Relaxed structures: P6422 TaSi2(10-11) on F-43m GaN(110)

2 cells of TaSi2(10-11) on 5 of GaN(110), with [11-2-3] along [1-11]; the film is strained by +0.8% and −4.0% in the plane and +1.0% along its normal. The learned potential PET-MAD placed the film on the substrate, for up to three pairs of terminations. DFT then relaxed up to 6 Å on each side of the interface, with the rest of the substrate held and the rest of the film rigid, and the same atoms of each slab alone.

The interface (60 Ga, 60 N, 48 Si and 24 Ta atoms), relaxed in r2SCAN+rVV10:
192
Lattice="-6.359 4.4965 0 -3.1795 -8.993 0 0 0 46.08" pbc="T T F"
N -6.356 -5.631 6.927
N -3.177 -5.631 6.927
N -6.356 -1.135 6.927
N -3.177 -1.135 6.927
N -6.356 3.362 6.927
Ga -4.767 -6.527 7.155
Ga -7.947 -2.031 7.155
Ga -4.767 -2.031 7.155
Ga -1.588 -2.031 7.155
Ga -4.767 2.466 7.155
Ga -3.178 -8.978 8.485
Ga -6.357 -4.481 8.485
Ga -3.178 -4.481 8.485
N -7.947 -3.381 8.525
N -4.768 -3.381 8.525
N -1.588 -3.381 8.525
Ga -6.357 0.015 8.485
Ga -3.178 0.015 8.485
N -4.768 1.116 8.525
N -1.588 1.116 8.525
Ga -4.768 -6.735 10.137
N -6.358 -5.611 10.11
N -3.179 -5.611 10.11
Ga -7.948 -2.239 10.137
Ga -4.768 -2.239 10.137
Ga -1.589 -2.239 10.137
N -6.358 -1.115 10.11
N -3.179 -1.115 10.11
Ga -4.768 2.258 10.137
N -6.358 3.382 10.11
Ga -6.359 -4.497 11.703
Ga -3.18 -4.497 11.703
N -7.949 -3.372 11.703
N -4.769 -3.372 11.703
N -1.59 -3.372 11.703
Ga -6.359 0 11.703
Ga -3.18 0 11.703
Ga 0 0 11.703
N -4.769 1.124 11.703
N -1.59 1.124 11.703
Ga -4.769 -6.745 13.292
N -6.359 -5.621 13.292
N -3.18 -5.621 13.292
Ga -7.949 -2.248 13.292
Ga -4.769 -2.248 13.292
Ga -1.59 -2.248 13.292
N -6.359 -1.124 13.292
N -3.18 -1.124 13.292
Ga -4.769 2.248 13.292
N -6.359 3.372 13.292
Ga -6.359 -4.497 14.882
Ga -3.18 -4.497 14.882
N -7.949 -3.372 14.882
N -4.769 -3.372 14.882
N -1.59 -3.372 14.882
Ga -6.359 0 14.882
Ga -3.18 0 14.882
Ga 0 0 14.882
N -4.769 1.124 14.882
N -1.59 1.124 14.882
Ga -4.769 -6.745 16.472
N -6.359 -5.621 16.472
N -3.18 -5.621 16.472
Ga -7.949 -2.248 16.472
Ga -4.769 -2.248 16.472
Ga -1.59 -2.248 16.472
N -6.359 -1.124 16.472
N -3.18 -1.124 16.472
Ga -4.769 2.248 16.472
N -6.359 3.372 16.472
Ga -6.359 -4.497 18.062
Ga -3.18 -4.497 18.062
N -7.949 -3.372 18.062
N -4.769 -3.372 18.062
N -1.59 -3.372 18.062
Ga -6.359 0 18.062
Ga -3.18 0 18.062
Ga 0 0 18.062
N -4.769 1.124 18.062
N -1.59 1.124 18.062
Ga -4.764 -6.745 19.65
N -6.354 -5.623 19.637
N -3.179 -5.62 19.648
Ga -4.764 -2.239 19.637
N -3.174 -1.123 19.643
Ga -4.769 2.256 19.627
Ga -7.953 -2.252 19.657
Ga -1.587 -2.248 19.655
N -6.364 -1.127 19.655
N -6.357 3.376 19.658
Ga -6.335 -4.479 21.209
Ga -3.177 -4.5 21.244
N -7.937 -3.381 21.248
N -4.756 -3.357 21.215
N -1.593 -3.377 21.244
Ga -6.37 -0.002 21.244
Ga -3.174 0.005 21.23
N -4.778 1.108 21.188
N -1.584 1.114 21.231
Ga -0.002 0 21.259
N -6.331 -5.659 22.733
Ga -4.763 2.288 22.7
Ga -4.744 -6.779 22.833
N -3.155 -5.661 22.794
Ga -4.755 -2.221 22.793
N -3.175 -1.106 22.812
N -6.387 3.344 22.843
Ga -7.935 -2.274 22.855
Ga -1.625 -2.277 22.852
N -6.357 -1.106 22.869
N -4.776 -3.476 24.242
N -4.681 1.215 24.279
Ga -6.354 -4.681 24.377
N -7.949 -3.481 24.368
N -4.74 -7.819 24.471
Ga -3.161 -4.723 24.508
N -1.673 -3.361 24.479
Ga -0.106 -0.171 24.544
Ga -3.128 -0.101 24.505
Ga -6.333 0.011 24.474
Si -4.418 2.091 25.781
Si -4.951 -2.897 25.871
Si -8.051 -3.235 26.147
Ta -4.175 -6.868 26.285
Ta -2.348 -2.349 26.309
Si -6.463 1.176 26.813
Ta -4.711 -0.572 26.908
Ta -6.374 -5.038 27.062
Si -3.919 -4.418 27.404
Ta -6.3 3.696 27.373
Ta -7.969 -0.811 27.49
Si -2.322 0.108 27.451
Si -6.247 -2.539 27.949
Si -4.573 1.963 28.187
Si -3.05 -7.33 28.636
Si -5.384 -6.648 28.689
Si -3.847 -2.103 28.694
Si -1.536 -2.838 28.759
Si -7.812 -4.597 29.318
Si -6.191 -0.108 29.303
Si -2.873 -4.775 29.787
Ta -5.324 -4.082 29.839
Si -1.247 -0.276 29.75
Ta -3.703 0.379 29.891
Ta -7.619 -2.142 30.417
Ta -6.027 2.349 30.458
Ta -4.347 -6.876 31.013
Ta -2.774 -2.377 31.02
Si -6.765 -6.084 31.073
Si -5.192 -1.587 31.08
Si -9.037 -4.195 31.547
Si -7.448 0.302 31.547
Si -4.269 -4.459 32.227
Si -6.648 -3.742 32.205
Si -2.68 0.038 32.227
Si -5.058 0.755 32.205
Si -2.632 -6.216 32.832
Si -1.042 -1.72 32.832
Si -5.675 -6.401 33.341
Si -4.085 -1.905 33.341
Ta -6.53 -1.22 33.395
Ta -4.94 3.276 33.395
Ta -4.066 -8.252 33.965
Ta -2.476 -3.755 33.965
Ta -5.59 -4.005 34.53
Ta -4.001 0.491 34.53
Si -7.989 -3.195 34.591
Si -6.399 1.301 34.591
Si -3.924 -5.796 35.059
Si -2.334 -1.299 35.059
Si -7.099 -6.087 35.74
Si -5.509 -1.591 35.74
Si -7.883 -0.844 35.744
Si -6.294 3.652 35.744
Si -3.86 -3.369 36.352
Si -2.27 1.127 36.352
Ta -2.972 -7.318 36.829
Ta -1.382 -2.821 36.829
Si -6.892 -3.524 36.89
Si -5.302 0.973 36.89
Ta -5.274 -5.417 37.452
Ta -3.684 -0.921 37.452
Ta -6.788 -1.083 38.048
Ta -5.198 3.414 38.048
Si -2.885 -4.801 38.175
Si -1.295 -0.305 38.175
Si -5.069 -2.972 38.584
Si -3.48 1.525 38.584
Si -4.101 -7.049 39.245
Si -8.083 -3.137 39.176
Si -2.511 -2.553 39.245
Si -6.494 1.36 39.176

The strained slab of P6422 TaSi2(10-11) alone (48 Si and 24 Ta atoms), relaxed in r2SCAN+rVV10:
72
Lattice="-6.359 4.4965 0 -3.1795 -8.993 0 0 0 26.88" pbc="T T F"
Si -4.917 -3.002 6.708
Si -3.328 1.496 6.708
Si -8.018 -3.303 7.291
Si -6.429 1.194 7.291
Ta -4.026 -6.945 7.359
Ta -2.437 -2.45 7.359
Ta -6.298 -5.06 7.896
Ta -4.708 -0.564 7.896
Si -3.853 -4.455 8.289
Si -2.263 0.041 8.287
Ta -7.861 -0.808 8.448
Ta -6.27 3.688 8.448
Si -6.131 -2.591 8.834
Si -4.541 1.905 8.834
Si -2.975 -7.365 9.635
Si -5.348 -6.659 9.612
Si -1.385 -2.869 9.635
Si -3.758 -2.162 9.612
Si -7.701 -4.636 10.22
Si -6.111 -0.139 10.22
Si -2.786 -4.784 10.705
Si -1.196 -0.287 10.705
Ta -5.248 -4.117 10.765
Ta -3.659 0.379 10.765
Ta -7.534 -2.163 11.356
Ta -5.944 2.334 11.355
Ta -4.284 -6.887 11.948
Ta -2.694 -2.39 11.948
Si -6.695 -6.098 11.986
Si -5.105 -1.601 11.986
Si -8.955 -4.209 12.464
Si -7.366 0.287 12.464
Si -4.187 -4.473 13.144
Si -6.566 -3.756 13.122
Si -2.598 0.023 13.144
Si -4.976 0.74 13.122
Si -2.55 -6.231 13.749
Si -0.96 -1.734 13.749
Si -5.593 -6.416 14.258
Si -4.003 -1.92 14.258
Ta -6.448 -1.235 14.312
Ta -4.858 3.262 14.312
Ta -3.984 -8.267 14.882
Ta -2.394 -3.77 14.882
Ta -5.508 -4.02 15.447
Ta -3.919 0.477 15.447
Si -7.907 -3.21 15.508
Si -6.317 1.286 15.508
Si -3.842 -5.811 15.976
Si -2.252 -1.314 15.976
Si -7.017 -6.102 16.657
Si -5.427 -1.605 16.657
Si -7.801 -0.859 16.661
Si -6.212 3.638 16.661
Si -3.777 -3.384 17.269
Si -2.188 1.113 17.269
Ta -2.89 -7.332 17.746
Ta -1.3 -2.836 17.746
Si -6.81 -3.539 17.807
Si -5.22 0.958 17.807
Ta -5.192 -5.432 18.369
Ta -3.602 -0.935 18.369
Ta -6.706 -1.097 18.965
Ta -5.116 3.399 18.965
Si -2.803 -4.816 19.092
Si -1.213 -0.32 19.092
Si -4.988 -2.986 19.501
Si -3.398 1.51 19.501
Si -8.001 -3.151 20.093
Si -6.412 1.345 20.093
Si -4.019 -7.064 20.162
Si -2.429 -2.567 20.162

The interface (60 Ga, 60 N, 48 Si and 24 Ta atoms), relaxed in r2SCAN+rVV10:
192
Lattice="-6.359 4.4965 0 -3.1795 -8.993 0 0 0 46.08" pbc="T T F"
N -6.356 -5.631 6.833
N -3.177 -5.631 6.833
N -6.356 -1.135 6.833
N -3.177 -1.135 6.833
N -6.356 3.362 6.833
Ga -4.767 -6.527 7.061
Ga -7.947 -2.031 7.061
Ga -4.767 -2.031 7.061
Ga -1.588 -2.031 7.061
Ga -4.767 2.466 7.061
Ga -3.178 -8.978 8.391
Ga -6.357 -4.481 8.391
Ga -3.178 -4.481 8.391
N -7.947 -3.381 8.431
N -4.768 -3.381 8.431
N -1.588 -3.381 8.431
Ga -6.357 0.015 8.391
Ga -3.178 0.015 8.391
N -4.768 1.116 8.431
N -1.588 1.116 8.431
Ga -4.768 -6.735 10.043
N -6.358 -5.611 10.016
N -3.179 -5.611 10.016
Ga -7.948 -2.239 10.043
Ga -4.768 -2.239 10.043
Ga -1.589 -2.239 10.043
N -6.358 -1.115 10.016
N -3.179 -1.115 10.016
Ga -4.768 2.258 10.043
N -6.358 3.382 10.016
Ga -6.359 -4.497 11.609
Ga -3.18 -4.497 11.609
N -7.949 -3.372 11.609
N -4.769 -3.372 11.609
N -1.59 -3.372 11.609
Ga -6.359 0 11.609
Ga -3.18 0 11.609
Ga 0 0 11.609
N -4.769 1.124 11.609
N -1.59 1.124 11.609
Ga -4.769 -6.745 13.199
N -6.359 -5.621 13.199
N -3.18 -5.621 13.199
Ga -7.949 -2.248 13.199
Ga -4.769 -2.248 13.199
Ga -1.59 -2.248 13.199
N -6.359 -1.124 13.199
N -3.18 -1.124 13.199
Ga -4.769 2.248 13.199
N -6.359 3.372 13.199
Ga -6.359 -4.497 14.788
Ga -3.18 -4.497 14.788
N -7.949 -3.372 14.788
N -4.769 -3.372 14.788
N -1.59 -3.372 14.788
Ga -6.359 0 14.788
Ga -3.18 0 14.788
Ga 0 0 14.788
N -4.769 1.124 14.788
N -1.59 1.124 14.788
Ga -4.769 -6.745 16.378
N -6.359 -5.621 16.378
N -3.18 -5.621 16.378
Ga -7.949 -2.248 16.378
Ga -4.769 -2.248 16.378
Ga -1.59 -2.248 16.378
N -6.359 -1.124 16.378
N -3.18 -1.124 16.378
Ga -4.769 2.248 16.378
N -6.359 3.372 16.378
Ga -6.359 -4.497 17.968
Ga -3.18 -4.497 17.968
N -7.949 -3.372 17.968
N -4.769 -3.372 17.968
N -1.59 -3.372 17.968
Ga -6.359 0 17.968
Ga -3.18 0 17.968
Ga 0 0 17.968
N -4.769 1.124 17.968
N -1.59 1.124 17.968
Ga -4.764 -6.741 19.543
Ga -7.947 -2.249 19.545
N -3.178 -1.13 19.547
Ga -4.768 2.253 19.547
N -6.353 -5.622 19.56
N -3.175 -5.619 19.55
Ga -4.774 -2.245 19.553
Ga -1.587 -2.249 19.554
N -6.363 -1.121 19.561
N -6.361 3.371 19.562
Ga -3.183 -4.472 21.122
N -7.947 -3.405 21.114
N -4.769 -3.355 21.139
Ga -3.182 0.007 21.115
N -4.768 1.124 21.124
N -1.588 1.12 21.128
Ga -6.341 -4.499 21.153
N -1.582 -3.369 21.154
Ga -6.353 0.001 21.155
Ga -0.005 -0.007 21.154
Ga -4.751 -6.726 22.681
N -3.158 -5.634 22.668
Ga -7.954 -2.266 22.655
Ga -1.596 -2.245 22.73
N -6.384 -1.145 22.732
N -3.156 -1.111 22.698
Ga -4.766 2.249 22.706
N -6.361 -5.631 22.76
Ga -4.756 -2.249 22.776
N -6.356 3.351 22.753
N -4.822 1.019 24.163
N -4.654 -7.862 24.276
Ga -3.252 -4.571 24.307
N -7.95 -3.368 24.273
N -4.731 -3.404 24.27
Ga -3.12 0.007 24.26
Ga -6.307 -4.455 24.354
N -1.67 -3.321 24.362
Ga -6.492 -0.159 24.4
Ga -6.268 4.31 24.434
Si -4.184 -6.904 25.701
Si -8.128 -2.259 25.654
Si -2.038 -2.53 25.919
Si -4.969 1.274 25.897
Si -3.709 -0.74 26.5
Si -5.542 -5.178 26.571
Si -0.87 -0.483 26.898
Ta -6.317 -1.039 27.085
Si -2.357 -4.758 27.203
Ta -4.799 3.387 27.197
Ta -4.086 -3.024 27.604
Ta -2.484 1.441 27.747
Si -6.51 -3.582 28.193
Ta -8.916 -2.82 28.152
Ta -7.221 1.708 28.26
Si -4.88 0.856 28.376
Si -4.204 -5.505 28.749
Si -2.597 -1.037 28.766
Si -4.992 -1.473 29.432
Si -7.376 -0.739 29.434
Si -6.598 -5.929 29.453
Si -5.809 3.771 29.463
Si -4.247 -7.968 30.046
Si -2.645 -3.47 30.048
Si -7.577 -3.294 30.522
Ta -5.117 -3.968 30.585
Ta -3.521 0.493 30.624
Si -5.979 1.194 30.587
Ta -2.817 -5.93 31.17
Ta -1.229 -1.441 31.187
Si -5.258 -6.499 31.822
Ta -7.661 -5.702 31.771
Si -3.668 -2.002 31.822
Ta -6.071 -1.206 31.771
Si -2.986 -8.388 32.294
Si -1.396 -3.892 32.294
Si -3.786 -4.345 32.952
Si -6.164 -3.628 32.973
Si -2.196 0.152 32.952
Si -4.575 0.869 32.973
Si -7.802 -1.871 33.579
Si -6.212 2.626 33.579
Ta -3.915 -6.867 34.106
Si -6.355 -6.174 34.073
Ta -2.325 -2.37 34.106
Si -4.766 -1.677 34.073
Ta -7.979 -4.329 34.681
Ta -6.389 0.168 34.681
Si -2.463 -4.881 35.346
Ta -4.856 -4.08 35.272
Si -0.873 -0.385 35.346
Ta -3.267 0.416 35.272
Si -6.524 -2.278 35.783
Si -4.934 2.219 35.783
Si -4.934 -6.515 36.438
Si -8.918 -2.749 36.445
Si -3.345 -2.018 36.438
Si -7.329 1.748 36.445
Si -6.566 -4.75 37.116
Si -4.976 -0.254 37.116
Ta -7.466 -0.766 37.599
Ta -5.876 3.73 37.599
Si -3.514 -4.593 37.95
Si -1.924 -0.096 37.95
Ta -5.149 -2.705 38.118
Ta -3.56 1.791 38.118
Ta -3.661 -7.049 38.686
Ta -2.072 -2.553 38.686
Si -7.578 -3.188 38.813
Si -5.988 1.309 38.813
Si -5.405 -5.189 39.313
Si -3.816 -0.692 39.313

The strained slab of P6422 TaSi2(10-11) alone (48 Si and 24 Ta atoms), relaxed in r2SCAN+rVV10:
72
Lattice="-6.359 4.4965 0 -3.1795 -8.993 0 0 0 26.88" pbc="T T F"
Si -3.705 -7.121 6.676
Si -1.71 -3.42 6.686
Si -7.657 -3.219 6.789
Si -5.712 1.237 6.82
Si -5.407 -5.11 7.397
Si -3.924 -0.555 7.383
Si -2.646 -5.196 7.737
Ta -7.932 -5.613 8.018
Ta -6.426 -1.095 7.98
Si -0.739 -0.279 8.003
Ta -3.984 -3.026 8.475
Ta -2.442 1.47 8.514
Si -6.433 -3.597 9.098
Ta -8.856 -2.788 9.194
Si -4.862 0.866 9.18
Ta -7.238 1.722 9.151
Si -4.216 -5.481 9.627
Si -2.608 -0.988 9.568
Si -6.589 -5.932 10.296
Si -5.006 -1.471 10.263
Si -7.392 -0.702 10.293
Si -5.792 3.774 10.325
Si -4.255 -7.967 10.927
Si -2.663 -3.464 10.887
Si -7.558 -3.299 11.442
Si -5.981 1.192 11.435
Ta -5.114 -3.977 11.499
Ta -3.523 0.506 11.489
Ta -2.808 -5.926 12.054
Ta -1.231 -1.427 12.053
Ta -7.655 -5.702 12.648
Ta -6.065 -1.206 12.648
Si -5.252 -6.499 12.699
Si -3.663 -2.002 12.699
Si -2.981 -8.388 13.171
Si -1.391 -3.892 13.171
Si -3.78 -4.345 13.829
Si -2.19 0.152 13.829
Si -6.159 -3.628 13.85
Si -4.569 0.869 13.85
Si -7.796 -1.871 14.456
Si -6.207 2.626 14.456
Si -6.35 -6.174 14.95
Si -4.76 -1.677 14.95
Ta -3.91 -6.867 14.982
Ta -2.32 -2.37 14.982
Ta -7.973 -4.328 15.558
Ta -6.383 0.168 15.558
Ta -4.851 -4.08 16.149
Ta -3.261 0.416 16.149
Si -2.457 -4.881 16.223
Si -0.867 -0.385 16.223
Si -6.518 -2.277 16.66
Si -4.929 2.219 16.66
Si -4.929 -6.515 17.315
Si -8.913 -2.749 17.321
Si -3.339 -2.018 17.315
Si -7.323 1.748 17.321
Si -6.56 -4.75 17.993
Si -4.97 -0.253 17.993
Ta -7.461 -0.766 18.476
Ta -5.871 3.73 18.476
Si -3.508 -4.593 18.827
Si -1.919 -0.096 18.827
Ta -5.144 -2.705 18.995
Ta -3.554 1.791 18.995
Ta -3.656 -7.049 19.562
Ta -2.066 -2.553 19.562
Si -7.572 -3.187 19.69
Si -5.982 1.309 19.69
Si -5.4 -5.189 20.19
Si -3.81 -0.692 20.19

The interface (60 Ga, 60 N, 48 Si and 24 Ta atoms), relaxed in r2SCAN+rVV10:
192
Lattice="-6.359 4.4965 0 -3.1795 -8.993 0 0 0 46.08" pbc="T T F"
N -6.356 -5.631 6.72
N -3.177 -5.631 6.72
N -6.356 -1.135 6.72
N -3.177 -1.135 6.72
N -6.356 3.362 6.72
Ga -4.767 -6.527 6.947
Ga -7.947 -2.031 6.947
Ga -4.767 -2.031 6.947
Ga -1.588 -2.031 6.947
Ga -4.767 2.466 6.947
Ga -3.178 -8.978 8.277
Ga -6.357 -4.481 8.277
Ga -3.178 -4.481 8.277
N -7.947 -3.381 8.317
N -4.768 -3.381 8.317
N -1.588 -3.381 8.317
Ga -6.357 0.015 8.277
Ga -3.178 0.015 8.277
N -4.768 1.116 8.317
N -1.588 1.116 8.317
Ga -4.768 -6.735 9.929
N -6.358 -5.611 9.902
N -3.179 -5.611 9.902
Ga -7.948 -2.239 9.929
Ga -4.768 -2.239 9.929
Ga -1.589 -2.239 9.929
N -6.358 -1.115 9.902
N -3.179 -1.115 9.902
Ga -4.768 2.258 9.929
N -6.358 3.382 9.902
Ga -6.359 -4.497 11.495
Ga -3.18 -4.497 11.495
N -7.949 -3.372 11.495
N -4.769 -3.372 11.495
N -1.59 -3.372 11.495
Ga -6.359 0 11.495
Ga -3.18 0 11.495
Ga 0 0 11.495
N -4.769 1.124 11.495
N -1.59 1.124 11.495
Ga -4.769 -6.745 13.085
N -6.359 -5.621 13.085
N -3.18 -5.621 13.085
Ga -7.949 -2.248 13.085
Ga -4.769 -2.248 13.085
Ga -1.59 -2.248 13.085
N -6.359 -1.124 13.085
N -3.18 -1.124 13.085
Ga -4.769 2.248 13.085
N -6.359 3.372 13.085
Ga -6.359 -4.497 14.674
Ga -3.18 -4.497 14.674
N -7.949 -3.372 14.674
N -4.769 -3.372 14.674
N -1.59 -3.372 14.674
Ga -6.359 0 14.674
Ga -3.18 0 14.674
Ga 0 0 14.674
N -4.769 1.124 14.674
N -1.59 1.124 14.674
Ga -4.769 -6.745 16.264
N -6.359 -5.621 16.264
N -3.18 -5.621 16.264
Ga -7.949 -2.248 16.264
Ga -4.769 -2.248 16.264
Ga -1.59 -2.248 16.264
N -6.359 -1.124 16.264
N -3.18 -1.124 16.264
Ga -4.769 2.248 16.264
N -6.359 3.372 16.264
Ga -6.359 -4.497 17.854
Ga -3.18 -4.497 17.854
N -7.949 -3.372 17.854
N -4.769 -3.372 17.854
N -1.59 -3.372 17.854
Ga -6.359 0 17.854
Ga -3.18 0 17.854
Ga 0 0 17.854
N -4.769 1.124 17.854
N -1.59 1.124 17.854
Ga -4.749 -6.746 19.427
N -6.343 -5.633 19.44
N -3.169 -5.616 19.432
Ga -7.939 -2.241 19.433
Ga -4.77 -2.231 19.42
Ga -1.58 -2.233 19.427
N -6.355 -1.105 19.453
N -3.175 -1.113 19.451
Ga -4.757 2.242 19.459
N -6.342 3.37 19.45
N -4.731 -7.888 21.001
Ga -9.492 -4.51 21.05
Ga -6.348 -4.499 21.018
Ga -3.164 -4.46 20.995
N -7.921 -3.375 20.997
N -4.763 -3.355 20.992
N -1.58 -3.346 21.009
Ga -6.355 0.026 21.049
Ga -3.154 0.023 21.035
N -4.75 1.13 21.082
Ga -4.726 -6.715 22.529
N -3.145 -5.625 22.529
Ga -4.747 -2.172 22.528
N -6.339 -5.652 22.614
Ga -7.925 -2.256 22.604
Ga -1.569 -2.236 22.592
N -6.342 -1.083 22.642
N -3.139 -1.078 22.646
Ga -4.733 2.209 22.713
N -6.32 3.325 22.659
N -4.742 -3.378 23.992
N -4.636 -7.819 24.095
Ga -6.416 -4.38 24.112
N -7.959 -3.359 24.119
N -1.593 -3.387 24.111
Ga -3.163 -4.672 24.179
Ga -9.417 -4.511 24.23
Ga -3.013 -0.091 24.32
Ga -6.428 -0.12 24.363
N -4.72 1.076 24.427
Si -4.45 -2.783 25.611
Si -4.533 -7.058 25.685
Si -2.098 -2.756 25.674
Si -6.163 -5.399 26.287
Si -7.339 -1.218 26.418
Ta -4.338 1.352 26.354
Si -5.98 3.288 26.744
Ta -3.508 -4.954 26.884
Ta -2.055 -0.398 26.866
Ta -5.921 -3.084 27.534
Ta -2.734 -7.686 27.879
Si -3.495 -2.355 28.025
Ta -7.432 1.279 27.96
Si -5.217 -6.996 28.103
Si -5.695 -0.504 28.32
Si -7.389 -5.068 28.436
Si -2.5 -5.293 29.145
Si -0.973 -0.817 29.142
Si -3.419 0.055 29.059
Si -4.92 -4.622 29.178
Si -7.32 -2.586 29.762
Si -5.709 1.925 29.78
Si -2.376 -2.726 30.243
Si -3.948 -7.239 30.258
Ta -4.85 -2.029 30.317
Ta -6.417 -6.545 30.367
Ta -8.735 -4.605 30.919
Ta -7.118 -0.104 30.9
Ta -3.88 -4.83 31.483
Si -6.283 -4.034 31.534
Ta -2.29 -0.334 31.483
Si -4.693 0.463 31.534
Si -8.555 -2.144 32.006
Si -6.965 2.352 32.006
Si -5.377 -6.905 32.686
Si -3.787 -2.408 32.686
Si -6.166 -1.691 32.664
Si -4.576 2.805 32.664
Si -2.149 -4.166 33.291
Si -0.56 0.331 33.291
Si -5.192 -4.351 33.801
Si -3.602 0.145 33.801
Ta -7.637 -3.666 33.855
Ta -6.047 0.83 33.855
Ta -3.565 -6.208 34.409
Ta -1.975 -1.712 34.409
Ta -6.669 -6.45 34.994
Ta -5.079 -1.953 34.994
Si -7.512 -1.144 35.004
Si -5.922 3.353 35.004
Si -3.416 -3.774 35.53
Si -1.826 0.722 35.53
Si -6.585 -4.034 36.175
Si -8.976 -3.305 36.186
Si -4.995 0.463 36.175
Si -7.387 1.192 36.186
Si -4.934 -5.793 36.816
Si -3.345 -1.296 36.816
Si -6.399 -1.444 37.139
Si -4.809 3.053 37.139
Ta -2.465 -5.294 37.349
Ta -0.875 -0.797 37.349
Ta -4.816 -3.334 37.898
Ta -3.227 1.163 37.898
Si -3.925 -7.366 38.542
Ta -7.829 -3.549 38.458
Si -2.335 -2.869 38.542
Ta -6.239 0.948 38.458
Si -5.855 -5.466 39.102
Si -4.265 -0.969 39.102
Si -6.643 -1.456 39.474
Si -5.053 3.041 39.474

The strained slab of P6422 TaSi2(10-11) alone (48 Si and 24 Ta atoms), relaxed in r2SCAN+rVV10:
72
Lattice="-6.359 4.4965 0 -3.1795 -8.993 0 0 0 26.88" pbc="T T F"
Si -4.451 -6.986 6.536
Si -2.861 -2.489 6.536
Si -6.132 -5.239 7.007
Si -4.542 -0.743 7.007
Ta -3.504 -4.75 7.619
Si -7.502 -1.147 7.574
Ta -1.914 -0.254 7.619
Si -5.912 3.35 7.574
Ta -5.783 -2.893 8.169
Ta -4.193 1.604 8.169
Ta -8.977 -3.131 8.711
Ta -7.387 1.366 8.711
Si -4.988 -6.736 8.859
Si -3.399 -2.24 8.859
Si -7.255 -4.902 9.202
Si -5.666 -0.405 9.202
Si -2.468 -5.185 9.925
Si -4.852 -4.465 9.916
Si -0.879 -0.689 9.925
Si -3.262 0.031 9.916
Si -7.217 -2.464 10.521
Si -5.627 2.032 10.521
Si -3.869 -7.133 11.061
Ta -6.342 -6.428 11.099
Si -2.279 -2.637 11.061
Ta -4.753 -1.932 11.099
Ta -8.629 -4.493 11.67
Ta -7.039 0.003 11.67
Ta -3.793 -4.722 12.256
Si -6.196 -3.925 12.307
Ta -2.204 -0.226 12.256
Si -4.606 0.571 12.307
Si -8.468 -2.036 12.778
Si -6.878 2.461 12.778
Si -6.079 -1.583 13.437
Si -4.489 2.914 13.437
Si -5.29 -6.796 13.458
Si -3.7 -2.3 13.458
Si -3.652 -8.554 14.064
Si -2.062 -4.057 14.064
Si -5.105 -4.243 14.573
Ta -7.55 -3.558 14.627
Si -3.515 0.254 14.573
Ta -5.96 0.939 14.627
Ta -3.478 -6.1 15.181
Ta -1.888 -1.603 15.181
Ta -6.582 -6.341 15.766
Ta -4.992 -1.845 15.766
Si -7.425 -1.035 15.776
Si -5.836 3.461 15.776
Si -3.329 -3.666 16.303
Si -1.739 0.831 16.303
Si -6.498 -3.925 16.947
Si -4.909 0.572 16.947
Si -8.89 -3.196 16.959
Si -7.3 1.3 16.959
Si -4.848 -5.684 17.588
Si -3.258 -1.187 17.588
Si -6.312 -1.335 17.911
Si -4.722 3.161 17.911
Ta -2.379 -5.185 18.121
Ta -0.789 -0.689 18.121
Ta -4.73 -3.225 18.671
Ta -3.14 1.271 18.671
Ta -7.742 -3.44 19.23
Ta -6.152 1.056 19.23
Si -3.838 -7.257 19.314
Si -2.249 -2.761 19.314
Si -5.768 -5.357 19.874
Si -4.178 -0.861 19.874
Si -6.556 -1.348 20.246
Si -4.966 3.149 20.246
